Relaxed crystal structures

Fe4CoPt2Ga (P4/mmm), relaxed in r2SCAN:
{"group": "P4/mmm", "cell": {"a": 3.788, "c": 7.269}, "sites": [["Ga", "1a", 0, 0, 0], ["Co", "1c", 0.5, 0.5, 0], ["Pt", "1b", 0, 0, 0.5], ["Pt", "1d", 0.5, 0.5, 0.5], ["Fe", "4i", 0, 0.5, 0.2402]]}

Fe4NiPt2Ga (I4/mmm), relaxed in r2SCAN:
{"group": "I4/mmm", "cell": {"a": 5.184, "c": 7.729}, "sites": [["Ga", "2a", 0, 0, 0], ["Ni", "2b", 0, 0, 0.5], ["Pt", "4c", 0, 0.5, 0], ["Fe", "8f", 0.25, 0.25, 0.25]]}

Fe4Pt2CuGa (I4/mmm), relaxed in r2SCAN:
{"group": "I4/mmm", "cell": {"a": 5.187, "c": 7.806}, "sites": [["Ga", "2a", 0, 0, 0], ["Cu", "2b", 0, 0, 0.5], ["Pt", "4c", 0, 0.5, 0], ["Fe", "8f", 0.25, 0.25, 0.25]]}
